Relaxed point defects in Cu6GeSi2S9 (Cc)

Each is one defect in a periodic cell, named by the atoms that it adds and removes. Nearby atoms may have rearranged, and its site needn't be the most stable one. Unless it was free, the lattice is the bulk crystal's, which may come from another functional.

One S vacancy (Cu36Ge6S53Si12, charge -2), loosely relaxed in r2SCAN:
107
Lattice="-9.5217 5.5683 0.0095 -9.5217 -5.5683 0.0095 0.2939 0 18.0368" pbc="T T T"
S -6.468 -3.087 0.013
S -6.332 0.856 0.047
Ge -4.142 1.347 0.419
Ge -17.355 0.591 0.5
Ge -10.497 1.162 0.581
Cu -7.208 -1.12 0.741
Cu -7.246 2.822 0.706
Cu -10.624 4.763 0.671
Cu -13.89 2.828 0.771
Cu -10.167 -2.399 0.911
Cu -13.616 -0.52 0.922
S -4.152 0.855 2.947
S -7.258 -0.909 3.039
S -10.476 0.917 2.961
S -13.712 2.936 3.041
S -7.345 2.974 3.011
S -10.41 4.665 3.008
S -10.561 -2.623 3.066
S -13.599 -0.934 3.067
S -16.882 0.902 3.075
Si -11.564 -0.866 3.617
Si -5.222 -0.883 3.593
Si -8.385 4.707 3.637
Cu -1.975 0.946 3.734
Cu -14.674 0.98 3.739
Cu -8.259 1.019 3.735
Cu -5.182 2.736 3.742
Cu -11.519 2.828 3.741
Cu -8.366 -2.753 3.775
S -11.503 -0.816 5.873
S -5.165 -0.838 5.875
S -8.347 4.717 5.909
S -14.597 0.934 6.048
S -8.245 0.934 6.032
S -1.893 0.93 6.025
S -11.523 2.684 6.023
S -5.17 2.683 6.025
S -8.353 -2.883 6.061
Si -9.393 -4.61 6.62
Si -12.577 0.975 6.616
Si -6.218 0.962 6.601
Cu -12.474 -2.744 6.709
Cu -6.142 -2.747 6.739
Cu -9.336 -0.94 6.748
Cu -2.991 -0.946 6.724
Cu -9.328 2.809 6.741
Cu -15.684 -0.949 6.751
S -12.446 0.882 8.841
S -6.103 0.886 8.829
S -9.274 -4.692 8.851
S -12.459 -2.761 8.964
S -6.124 -2.77 8.995
S -15.703 -0.978 9.023
S -9.359 -0.978 9.018
S -2.992 -0.999 8.991
S -9.298 2.782 8.991
Ge -13.58 -0.984 9.623
Ge -7.237 -0.978 9.627
Ge -10.399 4.577 9.631
Cu -3.939 0.928 9.67
Cu -10.325 -2.873 9.778
Cu -16.638 0.929 9.777
Cu -10.302 0.925 9.771
Cu -13.5 2.697 9.777
Cu -7.154 2.7 9.767
S -13.489 -0.901 11.972
S -7.158 -0.884 11.984
S -3.899 0.834 11.961
S -13.508 2.595 12.048
S -7.2 2.614 12.044
S -10.284 4.662 11.979
S -10.362 -2.981 12.05
S -16.592 0.901 12.071
S -10.269 0.862 12.064
Si -1.899 0.859 12.636
Si -14.569 0.893 12.689
Si -8.25 0.906 12.68
Cu -4.959 2.722 12.654
Cu -8.161 -2.788 12.783
Cu -11.301 -1.047 12.847
Cu -4.963 -1.019 12.76
Cu -11.314 2.766 12.771
Cu -8.068 4.576 12.862
S -1.785 0.761 14.839
S -14.452 0.8 14.895
S -8.157 0.851 14.902
S -4.978 2.732 14.893
S -8.169 -2.663 15.044
S -4.935 -1.006 15.02
S -11.288 2.926 15.023
S -11.257 -0.905 15.13
Cu -12.304 -2.839 15.212
S -7.934 4.654 15.15
Si -15.385 -1.085 15.702
Si -9.212 -0.954 15.656
Si -2.93 -1.011 15.687
Cu -12.3 1.033 15.732
Cu -5.972 -2.881 15.843
Cu -9.092 2.793 15.788
Cu -9.047 -4.621 15.852
Cu -5.929 0.895 15.851
S -15.017 -1.228 17.755
S -2.959 -0.909 17.823
S -9.063 -0.716 17.843
S -9.808 -4.304 17.929
S -12.308 1.134 17.99
S -9.112 2.974 18.033

One S vacancy (Cu36Ge6S53Si12, charge -1, atomic moments summing to 0.7 μB), loosely relaxed in r2SCAN:
107
Lattice="-9.5217 5.5683 0.0095 -9.5217 -5.5683 0.0095 0.2939 0 18.0368" pbc="T T T"
S -6.29 0.901 0.05
Ge -4.097 1.368 0.444
Ge -17.111 0.841 0.603
Ge -10.527 1.093 0.593
Cu -7.282 2.8 0.726
Cu -10.554 4.716 0.698
Cu -7.254 -1.015 0.75
Cu -13.766 2.868 0.754
Cu -10.137 -2.51 0.898
Cu -13.742 -0.559 0.896
S -4.15 0.846 2.929
S -13.607 -0.962 3.047
S -7.261 -0.91 3.039
S -10.487 0.889 2.958
S -13.706 2.929 3.033
S -7.344 2.964 3.019
S -10.413 4.654 3.017
S -10.563 -2.648 3.055
S -16.858 0.9 3.107
Si -11.576 -0.894 3.621
Si -5.221 -0.893 3.595
Cu -1.984 0.933 3.739
Cu -14.633 0.963 3.744
Cu -8.273 1.011 3.739
Cu -5.178 2.713 3.749
Cu -11.516 2.801 3.746
Si -8.395 4.679 3.653
Cu -8.369 -2.756 3.778
S -11.507 -0.833 5.866
S -5.161 -0.844 5.867
S -8.346 4.714 5.908
S -14.597 0.926 6.045
S -8.251 0.928 6.03
S -1.9 0.929 6.026
S -11.523 2.675 6.023
S -5.174 2.675 6.025
S -8.353 -2.889 6.056
Si -9.402 -4.611 6.623
Si -12.577 0.966 6.616
Si -6.223 0.955 6.601
Cu -12.485 -2.75 6.727
Cu -6.14 -2.751 6.736
Cu -2.987 -0.953 6.728
Cu -9.334 -0.949 6.749
Cu -9.328 2.804 6.742
Cu -15.681 -0.956 6.753
S -9.277 -4.695 8.847
S -12.448 0.875 8.839
S -6.106 0.877 8.828
S -12.463 -2.768 8.979
S -6.125 -2.774 8.99
S -15.707 -0.982 9.023
S -9.363 -0.979 9.017
S -3.003 -0.995 8.996
S -9.296 2.784 8.992
Ge -13.586 -0.989 9.621
Ge -7.241 -0.984 9.616
Ge -10.407 4.575 9.62
Cu -3.947 0.925 9.696
Cu -10.323 -2.875 9.776
Cu -16.642 0.928 9.769
Cu -10.302 0.926 9.766
Cu -13.5 2.692 9.774
Cu -7.153 2.696 9.772
S -10.355 -2.967 12.05
S -13.5 -0.898 11.978
S -7.154 -0.885 11.972
S -3.902 0.863 11.988
S -13.51 2.605 12.047
S -7.178 2.611 12.049
S -10.3 4.666 11.97
S -16.598 0.898 12.062
S -10.262 0.868 12.061
Si -1.893 0.876 12.624
Si -14.576 0.903 12.664
Si -8.241 0.905 12.667
Cu -4.957 2.736 12.735
Cu -8.155 -2.789 12.771
Cu -11.308 -1.033 12.831
Cu -4.957 -1.008 12.75
Cu -11.314 2.766 12.77
Cu -8.093 4.571 12.809
S -1.799 0.777 14.845
S -14.484 0.813 14.89
S -8.148 0.839 14.901
S -8.175 -2.677 15.036
S -4.916 -0.972 15.016
S -4.993 2.783 14.989
S -11.309 2.909 15.029
S -11.255 -0.901 15.116
S -8.001 4.638 15.093
Cu -12.313 -2.826 15.238
Si -9.211 -0.96 15.639
Si -15.479 -1.029 15.668
Si -2.913 -1.003 15.682
Cu -12.33 1.017 15.733
Cu -9.108 -4.62 15.773
Cu -5.973 -2.845 15.78
Cu -5.941 0.894 15.849
Cu -9.112 2.769 15.777
S -15.288 -1.066 17.799
S -2.888 -0.864 17.83
S -9.088 -0.777 17.845
S -9.528 -4.439 17.961
S -6.071 -2.915 18.013
S -12.338 1.067 17.992
S -9.139 2.892 18.023

One Cu vacancy (Cu35Ge6S54Si12, charge -1), relaxed in r2SCAN:
107
Lattice="-9.5217 5.5683 0.0095 -9.5217 -5.5683 0.0095 0.2939 0 18.0368" pbc="T T T"
Ge -16.897 0.975 0.597
Ge -10.55 0.963 0.587
Ge -4.191 0.986 0.577
Cu -10.468 -2.698 0.741
Cu -13.614 -0.933 0.73
Cu -7.268 -0.929 0.733
Cu -13.639 2.857 0.744
Cu -7.296 2.861 0.738
Cu -10.45 4.636 0.735
S -4.125 0.87 2.95
S -10.506 -2.631 3.025
S -13.586 -0.919 3.026
S -7.236 -0.917 3.025
S -16.826 0.866 2.966
S -10.477 0.867 2.959
S -13.678 2.937 3.026
S -7.333 2.938 3.02
S -10.416 4.652 3.027
Si -11.567 -0.919 3.633
Si -5.216 -0.918 3.624
Si -8.397 4.648 3.628
Cu -8.272 0.981 3.745
Cu -1.925 0.983 3.74
Cu -5.143 2.778 3.747
Cu -8.317 -2.791 3.752
Cu -14.619 0.98 3.751
Cu -11.49 2.777 3.757
S -11.501 -0.842 5.874
S -5.149 -0.84 5.865
S -8.329 4.728 5.869
S -8.336 -2.899 6.02
S -14.592 0.928 6.036
S -8.245 0.925 6.029
S -1.901 0.929 6.022
S -11.508 2.671 6.026
S -5.163 2.674 6.016
Si -9.402 -4.604 6.624
Si -12.57 0.964 6.634
Si -6.223 0.965 6.617
Cu -6.13 -2.748 6.74
Cu -15.674 -0.96 6.747
Cu -2.973 -0.964 6.739
Cu -9.302 2.819 6.746
Cu -12.481 -2.747 6.752
Cu -9.322 -0.965 6.751
S -9.295 -4.666 8.84
S -12.452 0.888 8.846
S -6.11 0.895 8.832
S -6.133 -2.754 8.989
S -12.489 -2.748 9
S -15.726 -0.962 9.005
S -9.37 -0.97 9.013
S -3.014 -0.972 9.002
S -9.315 2.789 8.996
Ge -7.256 -0.97 9.639
Ge -10.418 4.587 9.632
Ge -13.613 -0.967 9.653
Cu -3.954 0.939 9.748
Cu -10.342 -2.852 9.821
Cu -16.659 0.943 9.764
Cu -10.299 0.93 9.832
Cu -13.507 2.71 9.783
Cu -7.167 2.718 9.779
S -7.157 -0.864 11.98
S -13.509 -0.844 11.953
S -3.911 0.912 12.039
S -10.341 4.66 11.976
S -10.396 -2.909 12.079
S -10.28 0.824 12.104
S -16.648 0.934 12.054
S -13.539 2.628 12.057
S -7.161 2.625 12.052
Si -14.616 0.905 12.612
Si -8.285 0.937 12.639
Si -1.872 0.938 12.608
Cu -8.216 -2.76 12.767
Cu -4.956 -0.978 12.754
Cu -11.314 2.73 12.762
Cu -4.953 2.819 12.757
Cu -8.134 4.577 12.751
S -14.513 0.829 14.871
S -8.153 0.839 14.89
S -1.816 0.822 14.866
S -8.167 -2.675 15.045
S -11.226 -0.937 14.96
S -4.911 -0.93 15.043
S -11.358 2.875 15.038
S -4.994 2.89 15.035
S -8.091 4.637 15.044
Si -15.582 -0.965 15.611
Si -9.263 -0.963 15.6
Si -2.882 -0.97 15.602
Cu -12.282 -2.782 15.717
Cu -5.968 -2.82 15.746
Cu -12.299 0.899 15.733
Cu -9.165 -4.602 15.759
Cu -5.987 0.964 15.756
Cu -9.157 2.749 15.752
S -15.471 -0.893 17.845
S -9.112 -0.89 17.846
S -2.776 -0.893 17.836
S -9.205 -4.599 18.03
S -12.313 -2.795 17.977
S -5.972 -2.802 18
S -12.375 0.967 18.008
S -6.022 0.97 18.024
S -9.152 2.764 18.008

One Si vacancy (Cu36Ge6S54Si11, charge -4), relaxed in r2SCAN:
107
Lattice="-9.5217 5.5683 0.0095 -9.5217 -5.5683 0.0095 0.2939 0 18.0368" pbc="T T T"
S -12.674 0.971 0.014
Ge -10.557 0.972 0.647
Ge -4.271 0.964 0.644
Cu -7.274 -0.935 0.737
Ge -16.897 0.939 0.735
Cu -7.308 2.84 0.685
Cu -10.486 -2.728 0.788
Cu -13.611 -0.943 0.755
Cu -13.656 2.868 0.779
Cu -10.441 4.642 0.751
S -7.303 2.948 2.933
S -10.474 -2.623 3.047
S -13.59 -0.9 3.044
S -7.216 -0.889 3.014
S -10.478 0.878 2.985
S -4.06 0.88 2.998
S -10.374 4.656 3.018
S -16.866 0.928 3.051
S -13.666 2.967 3.052
Si -11.564 -0.945 3.664
Si -5.209 -0.887 3.673
Cu -8.244 1.025 3.749
Cu -5.162 2.76 3.745
Cu -14.65 1.008 3.764
Cu -1.927 0.975 3.846
Cu -11.458 2.806 3.785
Si -8.369 4.606 3.771
Cu -8.266 -2.727 3.952
S -8.329 4.751 5.825
S -11.486 -0.847 5.872
S -5.15 -0.829 5.881
S -8.258 0.927 6.028
S -1.89 0.94 6.02
S -14.585 0.963 6.048
S -11.511 2.718 6.048
S -5.2 2.709 6.02
S -8.338 -3.014 6.1
Si -12.555 0.983 6.571
Si -6.233 0.978 6.568
Cu -12.494 -2.852 6.667
Cu -6.238 -2.706 6.695
Cu -9.202 -1.079 6.664
Cu -15.747 -0.924 6.672
Cu -2.931 -0.844 6.738
Cu -9.262 2.871 6.677
S -9.284 -4.669 8.83
S -12.438 0.874 8.81
S -6.089 0.883 8.805
S -12.449 -2.769 8.914
S -6.101 -2.797 8.981
S -15.709 -0.951 8.975
S -9.356 -0.99 8.977
S -2.96 -1.006 9.021
S -9.313 2.82 8.959
Ge -7.233 -1.008 9.534
Ge -13.584 -1.003 9.553
Ge -10.318 4.716 9.562
Cu -16.736 0.922 9.745
Cu -10.279 0.933 9.692
Cu -3.909 0.927 9.681
Cu -7.164 2.724 9.696
Cu -10.313 -2.904 9.759
Cu -13.481 2.697 9.768
S -13.508 -0.854 12.002
S -7.158 -0.864 11.961
S -10.264 0.915 12.011
S -3.902 0.912 12.009
S -7.187 2.631 12.008
S -10.339 4.695 12.023
S -10.375 -2.928 12.066
S -16.6 0.914 12.056
S -13.536 2.626 12.062
Si -8.244 0.916 12.607
Si -1.884 0.906 12.639
Si -14.588 0.911 12.663
Cu -4.986 2.783 12.73
Cu -8.165 -2.779 12.759
Cu -11.31 -0.96 12.772
Cu -4.957 -0.969 12.753
Cu -11.344 2.78 12.769
Cu -8.13 4.594 12.76
S -14.531 0.834 14.919
S -8.19 0.84 14.865
S -1.837 0.829 14.899
S -8.194 -2.668 15.038
S -4.919 -0.952 15.04
S -11.369 2.881 15.042
S -5.002 2.889 15
S -11.273 -0.927 15.062
S -8.085 4.63 15.052
Si -9.25 -0.957 15.646
Si -2.898 -0.975 15.647
Si -15.582 -0.979 15.651
Cu -6.001 0.96 15.687
Cu -9.161 -4.608 15.771
Cu -12.342 -2.823 15.776
Cu -6.002 -2.826 15.782
Cu -12.353 0.961 15.788
Cu -9.167 2.747 15.754
S -15.458 -0.921 17.832
S -2.788 -0.9 17.837
S -9.142 -0.912 17.854
S -6.075 0.949 17.937
S -9.188 -4.6 18.031
S -12.342 -2.828 18.021
S -5.99 -2.831 18.028
S -9.178 2.758 17.997

One Si vacancy (Cu36Ge6S54Si11, charge -3, atomic moments summing to 0.8 μB), relaxed in r2SCAN:
107
Lattice="-9.5217 5.5683 0.0095 -9.5217 -5.5683 0.0095 0.2939 0 18.0368" pbc="T T T"
Ge -10.554 0.969 0.642
Ge -4.233 0.961 0.624
Cu -7.274 -0.939 0.735
Ge -16.903 0.949 0.707
Cu -7.308 2.838 0.689
Cu -10.483 -2.723 0.78
Cu -13.619 -0.94 0.756
Cu -13.654 2.857 0.774
Cu -10.434 4.639 0.755
S -7.31 2.929 2.939
S -10.477 -2.62 3.041
S -13.59 -0.909 3.046
S -7.217 -0.907 3.014
S -16.851 0.892 3.014
S -10.468 0.874 2.985
S -4.081 0.877 2.968
S -13.663 2.951 3.046
S -10.381 4.658 3.022
Si -5.208 -0.907 3.647
Si -11.565 -0.936 3.657
Cu -5.17 2.764 3.747
Cu -14.649 0.999 3.76
Cu -8.233 1.008 3.756
Cu -1.941 0.984 3.848
Cu -11.457 2.803 3.776
Si -8.373 4.592 3.761
Cu -8.276 -2.737 3.916
S -8.33 4.747 5.819
S -11.489 -0.833 5.877
S -5.129 -0.843 5.875
S -8.243 0.921 6.036
S -14.596 0.952 6.045
S -1.882 0.969 6.026
S -11.503 2.701 6.04
S -5.179 2.693 6.019
S -8.361 -2.992 6.07
Si -12.566 0.984 6.585
Si -6.223 0.971 6.591
Cu -12.493 -2.831 6.672
Cu -6.242 -2.705 6.701
Cu -9.212 -1.069 6.664
Cu -15.749 -0.945 6.665
Cu -2.928 -0.849 6.704
Cu -9.261 2.866 6.68
S -12.444 0.883 8.819
S -6.086 0.888 8.821
S -9.291 -4.664 8.854
S -12.456 -2.754 8.939
S -6.12 -2.787 8.985
S -9.363 -0.98 8.986
S -2.956 -0.988 9.007
S -15.714 -0.947 8.972
S -9.314 2.822 8.963
Ge -13.597 -0.991 9.563
Ge -7.245 -0.995 9.555
Ge -10.316 4.715 9.577
Cu -10.281 0.941 9.71
Cu -3.907 0.933 9.697
Cu -7.166 2.731 9.707
Cu -10.317 -2.893 9.771
Cu -16.737 0.923 9.751
Cu -13.487 2.711 9.757
S -13.507 -0.86 11.984
S -7.158 -0.866 11.959
S -10.264 0.916 12.025
S -3.906 0.913 12.018
S -7.183 2.632 12.015
S -10.341 4.692 12.018
S -10.374 -2.927 12.073
S -16.602 0.913 12.056
S -13.535 2.628 12.051
Si -8.243 0.92 12.614
Si -1.885 0.908 12.638
Si -14.59 0.914 12.652
Cu -4.986 2.786 12.744
Cu -8.165 -2.78 12.759
Cu -11.312 -0.961 12.772
Cu -4.956 -0.972 12.754
Cu -11.347 2.782 12.772
Cu -8.131 4.593 12.759
S -14.526 0.833 14.908
S -8.182 0.837 14.871
S -1.838 0.829 14.898
S -8.19 -2.672 15.037
S -4.92 -0.948 15.042
S -11.367 2.884 15.047
S -5.006 2.891 15.017
S -11.273 -0.926 15.062
S -8.087 4.634 15.05
Si -15.586 -0.971 15.649
Si -9.248 -0.961 15.639
Si -2.9 -0.972 15.639
Cu -5.998 0.958 15.712
Cu -9.164 -4.608 15.767
Cu -12.34 -2.821 15.772
Cu -5.997 -2.826 15.774
Cu -12.352 0.962 15.782
Cu -9.162 2.747 15.751
S -15.471 -0.913 17.846
S -2.784 -0.904 17.848
S -9.135 -0.908 17.854
S -9.193 -4.6 18.028
S -12.34 -2.821 18.021
S -5.987 -2.832 18.021
S -6.04 0.945 17.972
S -12.377 0.965 18.047
S -9.173 2.755 17.997

One Ge vacancy (Cu36Ge5S54Si12, charge -4, atomic moments summing to 1.6 μB), loosely relaxed in r2SCAN:
107
Lattice="-9.5217 5.5683 0.0095 -9.5217 -5.5683 0.0095 0.2939 0 18.0368" pbc="T T T"
S -9.394 -4.56 0.046
S -6.346 0.974 0.025
S -9.444 2.824 0.032
S -6.365 -3.024 0.056
Cu -7.146 -1.067 0.614
Cu -13.711 -0.897 0.59
Ge -10.564 1.014 0.562
Ge -4.216 0.995 0.566
Cu -10.47 -2.775 0.672
Cu -13.798 2.937 0.714
Cu -7.255 2.945 0.69
Cu -10.409 4.763 0.724
S -13.576 -0.866 2.945
S -16.835 0.856 2.927
S -10.465 0.871 2.941
S -4.113 0.875 2.925
S -10.496 -2.616 3
S -7.229 -0.918 2.995
S -13.665 2.936 3.029
S -7.339 2.957 3.003
S -10.377 4.662 3.056
Si -11.574 -0.913 3.568
Si -5.217 -0.922 3.577
Cu -5.135 2.825 3.629
Si -8.311 4.755 3.592
Cu -8.283 -2.83 3.719
Cu -14.7 0.974 3.727
Cu -8.24 0.993 3.708
Cu -1.902 0.993 3.726
Cu -11.463 2.797 3.741
S -11.482 -0.819 5.836
S -5.135 -0.803 5.817
S -5.12 2.744 5.898
S -8.331 4.726 5.896
S -8.336 -2.886 6.005
S -14.568 0.924 6.012
S -1.876 0.93 6.026
S -8.213 0.956 5.996
S -11.501 2.676 6.022
Si -6.17 1.042 6.541
Si -9.364 -4.605 6.605
Si -12.559 0.96 6.603
Cu -12.466 -2.735 6.699
Cu -6.119 -2.736 6.663
Cu -2.975 -0.956 6.731
Cu -15.673 -0.945 6.742
Cu -9.295 -0.94 6.712
Cu -9.298 2.817 6.742
S -6.023 0.965 8.674
S -9.271 -4.689 8.839
S -12.43 0.882 8.834
S -6.133 -2.797 8.907
S -12.458 -2.753 8.957
S -15.7 -0.99 9.013
S -9.345 -1.012 8.963
S -3.009 -1.015 9.002
S -9.306 2.768 8.997
Ge -13.58 -0.976 9.618
Ge -10.407 4.574 9.614
Ge -7.182 -0.936 9.693
Cu -3.919 0.93 9.682
Cu -10.318 -2.87 9.768
Cu -16.632 0.933 9.758
Cu -10.257 0.869 9.767
Cu -13.557 2.675 9.767
Cu -7.152 2.671 9.751
S -13.508 -0.883 11.979
S -3.921 0.878 11.994
S -7.185 2.555 12.041
S -10.329 4.682 11.98
S -10.369 -2.964 12.053
S -16.611 0.879 12.052
S -10.238 0.893 12.075
S -13.545 2.614 12.057
S -7.19 -0.941 12.293
Si -14.601 0.904 12.715
Si -1.917 0.897 12.653
Cu -4.985 2.77 12.745
Cu -11.31 -0.993 12.786
Cu -4.947 -0.979 12.835
Si -8.226 0.859 12.767
Cu -11.336 2.775 12.78
Cu -8.114 4.525 12.762
Cu -8.218 -2.885 12.879
S -14.539 0.839 14.907
S -1.806 0.828 14.885
S -8.215 0.879 15
S -5 2.869 14.995
S -8.073 4.635 15.026
S -8.203 -2.708 15.128
S -11.263 -0.934 15.072
S -4.907 -0.937 15.102
S -11.361 2.9 15.051
Si -9.24 -0.988 15.692
Si -2.891 -0.959 15.665
Cu -12.352 -2.828 15.766
Si -15.585 -1.011 15.759
Cu -12.358 0.96 15.774
Cu -5.985 0.973 15.799
Cu -9.18 2.819 15.828
Cu -9.198 -4.658 15.9
Cu -6.008 -2.772 15.928
S -15.531 -0.791 17.809
S -9.121 -0.894 17.889
S -2.753 -0.892 17.876
S -12.335 -2.773 18.016
S -12.408 1.036 18.04

One Ge vacancy (Cu36Ge5S54Si12, charge -2), loosely relaxed in r2SCAN:
107
Lattice="-9.5217 5.5683 0.0095 -9.5217 -5.5683 0.0095 0.2939 0 18.0368" pbc="T T T"
S -9.351 -4.51 0.032
S -6.383 -3.037 0.027
S -6.331 0.959 0.024
Cu -7.149 -1.082 0.577
Cu -13.71 -0.926 0.635
Ge -10.571 1.009 0.58
Ge -4.206 0.977 0.606
Cu -10.373 4.77 0.632
Cu -10.481 -2.767 0.67
Cu -13.803 2.919 0.728
Cu -7.264 2.915 0.711
S -16.838 0.85 2.931
S -10.472 0.866 2.947
S -10.493 -2.62 3.005
S -13.594 -0.901 2.993
S -7.24 -0.927 2.986
S -4.117 0.874 2.962
S -13.683 2.929 3.029
S -7.345 2.939 3.026
S -10.378 4.661 2.998
Si -11.579 -0.926 3.586
Si -5.235 -0.925 3.59
Si -8.321 4.746 3.589
Cu -8.283 -2.844 3.737
Cu -14.706 0.968 3.736
Cu -8.247 0.978 3.732
Cu -1.893 0.977 3.727
Cu -11.467 2.803 3.725
Cu -5.163 2.8 3.724
S -5.152 -0.832 5.849
S -11.499 -0.832 5.854
S -8.342 4.715 5.889
S -8.345 -2.887 6.027
S -14.587 0.932 6.031
S -8.245 0.928 6.03
S -1.888 0.928 6.023
S -11.515 2.676 6.011
S -5.158 2.684 6.011
Si -9.376 -4.618 6.6
Si -12.57 0.962 6.601
Si -6.217 0.97 6.59
Cu -6.138 -2.752 6.72
Cu -12.469 -2.748 6.728
Cu -9.33 -0.956 6.744
Cu -2.977 -0.957 6.731
Cu -15.687 -0.945 6.737
Cu -9.321 2.812 6.737
S -9.273 -4.681 8.838
S -12.444 0.89 8.836
S -6.091 0.893 8.819
S -12.468 -2.762 8.984
S -6.121 -2.765 8.978
S -15.697 -0.976 9.01
S -9.351 -0.974 9.016
S -3.007 -0.982 9.001
S -9.302 2.797 8.992
Ge -13.58 -0.971 9.632
Ge -7.227 -0.971 9.617
Ge -10.407 4.595 9.622
Cu -3.938 0.933 9.743
Cu -10.325 -2.866 9.774
Cu -16.637 0.93 9.761
Cu -10.297 0.93 9.762
Cu -13.503 2.702 9.787
Cu -7.152 2.706 9.762
S -13.503 -0.881 11.984
S -7.151 -0.876 11.98
S -16.597 0.906 12.05
S -3.902 0.893 12.035
S -7.177 2.619 12.041
S -10.321 4.688 11.982
S -10.355 -2.946 12.053
S -10.254 0.9 12.058
S -13.526 2.614 12.063
Si -14.589 0.907 12.715
Si -8.235 0.917 12.675
Si -1.888 0.909 12.661
Cu -8.15 -2.782 12.772
Cu -11.31 -0.99 12.79
Cu -4.954 -0.988 12.785
Cu -11.328 2.786 12.785
Cu -4.975 2.781 12.755
Cu -8.119 4.585 12.781
S -14.527 0.828 14.91
S -8.15 0.835 14.908
S -1.792 0.831 14.896
S -8.173 -2.677 15.026
S -4.99 2.868 15.001
S -8.062 4.65 15.042
S -11.259 -0.932 15.072
S -4.903 -0.947 15.061
S -11.331 2.886 15.055
Si -9.23 -0.976 15.647
Si -2.879 -0.975 15.635
Cu -12.355 -2.824 15.773
Si -15.573 -1.013 15.769
Cu -12.356 0.962 15.778
Cu -5.946 0.967 15.799
Cu -9.118 2.776 15.773
Cu -9.182 -4.606 15.888
Cu -6.026 -2.766 15.909
S -15.525 -0.825 17.835
S -9.111 -0.883 17.865
S -2.748 -0.899 17.859
S -12.328 -2.789 18.023
S -12.421 1.009 18.043
S -9.135 2.792 18.022

One Ge vacancy (Cu36Ge5S54Si12, charge -3, atomic moments summing to 0.8 μB), loosely relaxed in r2SCAN:
107
Lattice="-9.5217 5.5683 0.0095 -9.5217 -5.5683 0.0095 0.2939 0 18.0368" pbc="T T T"
S -9.38 -4.551 0.023
S -6.37 -3.027 0.044
S -12.71 1.02 0.018
S -6.348 0.971 0.022
Ge -10.564 1.004 0.549
Cu -7.146 -1.07 0.612
Cu -13.714 -0.908 0.635
Ge -4.219 0.993 0.565
Cu -10.463 -2.779 0.664
Cu -13.805 2.928 0.713
Cu -7.264 2.935 0.712
Cu -10.39 4.756 0.678
S -16.836 0.859 2.931
S -10.469 0.864 2.94
S -4.113 0.867 2.939
S -10.486 -2.622 2.996
S -13.587 -0.893 2.996
S -7.235 -0.919 2.999
S -13.672 2.929 3.033
S -7.337 2.947 3.027
S -10.376 4.655 3.024
Si -11.568 -0.925 3.568
Si -5.223 -0.928 3.573
Si -8.316 4.754 3.58
Cu -8.28 -2.829 3.736
Cu -14.704 0.971 3.736
Cu -8.25 0.986 3.726
Cu -1.893 0.983 3.716
Cu -11.464 2.798 3.728
Cu -5.145 2.799 3.704
S -5.143 -0.824 5.845
S -11.496 -0.827 5.851
S -8.337 4.721 5.891
S -8.338 -2.884 6.028
S -14.581 0.931 6.031
S -8.238 0.932 6.028
S -1.879 0.928 6.018
S -11.507 2.674 6.014
S -5.155 2.687 5.998
Si -9.369 -4.615 6.598
Si -12.563 0.962 6.599
Si -6.209 0.972 6.584
Cu -12.464 -2.746 6.711
Cu -6.122 -2.746 6.712
Cu -9.33 -0.952 6.742
Cu -2.97 -0.956 6.725
Cu -15.685 -0.945 6.736
Cu -9.311 2.817 6.738
S -9.269 -4.682 8.837
S -12.442 0.887 8.835
S -6.083 0.895 8.814
S -12.465 -2.761 8.969
S -6.12 -2.763 8.973
S -15.694 -0.98 9.009
S -9.352 -0.974 9.015
S -3.002 -0.988 8.995
S -9.301 2.795 8.992
Ge -13.577 -0.974 9.635
Ge -7.227 -0.968 9.62
Ge -10.405 4.593 9.627
Cu -3.929 0.932 9.732
Cu -10.325 -2.87 9.775
Cu -16.63 0.93 9.763
Cu -10.298 0.929 9.766
Cu -13.502 2.697 9.787
Cu -7.151 2.701 9.763
S -13.506 -0.884 11.988
S -7.155 -0.883 11.987
S -3.911 0.888 12.025
S -7.182 2.606 12.041
S -10.331 4.684 11.986
S -10.361 -2.958 12.054
S -16.603 0.901 12.051
S -10.262 0.894 12.061
S -13.533 2.602 12.063
Si -14.597 0.899 12.73
Si -8.243 0.909 12.689
Si -1.902 0.903 12.677
Cu -8.158 -2.786 12.784
Cu -11.316 -1.002 12.796
Cu -4.963 -0.995 12.784
Cu -11.337 2.783 12.793
Cu -4.979 2.777 12.759
Cu -8.128 4.572 12.78
S -14.537 0.838 14.916
S -8.165 0.832 14.912
S -1.795 0.831 14.896
S -8.17 -2.682 15.033
S -4.996 2.872 15.002
S -8.066 4.643 15.036
S -11.264 -0.93 15.073
S -4.91 -0.943 15.056
S -11.344 2.891 15.059
Si -9.235 -0.994 15.661
Si -2.893 -0.968 15.651
Cu -12.351 -2.826 15.776
Si -15.58 -1.013 15.778
Cu -12.36 0.962 15.789
Cu -5.959 0.967 15.797
Cu -9.128 2.774 15.783
Cu -9.163 -4.609 15.875
Cu -6.01 -2.764 15.92
S -15.53 -0.8 17.829
S -9.109 -0.9 17.857
S -2.76 -0.898 17.862
S -12.335 -2.772 18.027
S -9.139 2.804 18.029
